Relaxed surfaces of SnP (Fm-3m)

Miller indices refer to the conventional cell with roughly a = 5.5 Å. A slab's termination, or an adsorbate's site, needn't be the most stable one. Unless it was free, the lattice is the bulk crystal's, which may come from another functional.

A (111) slab (5 P and 5 Sn atoms), relaxed in r2SCAN with the first 4 atoms held:
10
Lattice="3.9255 0 0 -1.9628 3.3996 0 0 0 28.7033" pbc="T T F"
Sn 0 2.266 11.948
P 0 0 13.55
Sn 1.963 1.133 15.153
P 0 2.266 16.756
P 0 0 6.966
Sn 1.963 1.133 8.094
P 1.963 1.133 10.621
Sn 0 0 18.329
P 1.963 1.133 20.162
Sn 0 2.266 21.616

A (100) slab (6 P and 6 Sn atoms), relaxed in r2SCAN:
12
Lattice="3.9255 0 0 0 3.9255 0 0 0 28.1588" pbc="T T F"
P 0 0 7.062
Sn 1.963 1.963 7.205
Sn 0 0 9.786
P 1.963 1.963 9.871
P 0 0 12.688
Sn 1.963 1.963 12.73
Sn 0 0 15.429
P 1.963 1.963 15.471
P 0 0 18.288
Sn 1.963 1.963 18.373
Sn 0 0 20.954
P 1.963 1.963 21.097
